Relaxed crystal structures

ZnIn2S4 (R-3m), no spin, relaxed in r2SCAN+rVV10:
{"group": "R-3m", "cell": {"a": 3.874, "c": 75.336}, "sites": [["S", "6c", 0, 0, 0.3532], ["In", "6c", 0, 0, 0.0349], ["S", "6c", 0, 0, 0.0667], ["In", "6c", 0, 0, 0.7547], ["S", "6c", 0, 0, 0.4373], ["Zn", "6c", 0, 0, 0.4751], ["S", "6c", 0, 0, 0.8115]]}

ZnIn2S4 (I-42m), relaxed in r2SCAN+rVV10:
{"group": "I-42m", "cell": {"a": 6.116, "c": 8.68}, "sites": [["Zn", "2a", 0, 0, 0], ["In", "4c", 0, 0.5, 0], ["S", "8i", 0.2273, 0.2273, 0.1469]]}

ZnIn2S4 (Cmc21), relaxed in r2SCAN+rVV10:
{"group": "Cmc2_1", "cell": {"a": 7.829, "b": 13.335, "c": 6.368}, "sites": [["Zn", "4a", 0, 0.8355, 0], ["In", "8b", 0.2478, 0.0861, 0.0009], ["S", "4a", 0, 0.3268, 0.3542], ["S", "4a", 0, 0.8197, 0.3661], ["S", "8b", 0.2557, 0.0915, 0.39]]}

ZnIn2S4 (I-42d), relaxed in r2SCAN+rVV10:
{"group": "I-42d", "cell": {"a": 8.363, "c": 9.003}, "sites": [["Zn", "4b", 0, 0, 0.5], ["In", "8d", 0.1233, 0.25, 0.125], ["S", "16e", 0.2502, 0.5183, 0.1176]]}

ZnIn2S4 (Pc), relaxed in r2SCAN+rVV10:
{"group": "Pn", "cell": {"a": 7.734, "b": 6.757, "c": 6.366, "beta": 90.03}, "sites": [["Zn", "2a", 0.625, 0.835, 0], ["In", "2a", 0.1261, 0.8409, -0.0003], ["In", "2a", 0.3767, 0.336, -0.0014], ["S", "2a", 0.1433, 0.8366, 0.3886], ["S", "2a", 0.6079, 0.8172, 0.3664], ["S", "2a", 0.3664, 0.3448, 0.3878], ["S", "2a", 0.8851, 0.3251, 0.3531]]}

ZnIn2S4 (C2221), no spin, relaxed in r2SCAN+rVV10:
{"group": "C222_1", "cell": {"a": 8.703, "b": 9.859, "c": 7.854}, "sites": [["Zn", "4b", 0, 0.1672, 0.25], ["In", "4a", 0.6519, 0, 0], ["In", "4b", 0, 0.8333, 0.25], ["S", "8c", 0.0277, 0.3023, 0.4895], ["S", "8c", 0.2049, 0.0098, 0.232]]}

ZnIn2S4 (P21), relaxed in r2SCAN+rVV10:
{"group": "P2_1", "cell": {"a": 9.936, "b": 4.005, "c": 9.464, "beta": 114.32}, "sites": [["Zn", "2a", 0.1321, 0.25, 0.8082], ["In", "2a", 0.2217, 0.249, 0.3689], ["In", "2a", 0.5085, 0.2549, 0.8168], ["S", "2a", 0.3658, 0.2552, 0.0326], ["S", "2a", 0.9737, 0.2536, 0.1656], ["S", "2a", 0.6313, 0.2515, 0.6254], ["S", "2a", 0.2486, 0.3422, 0.6402]]}
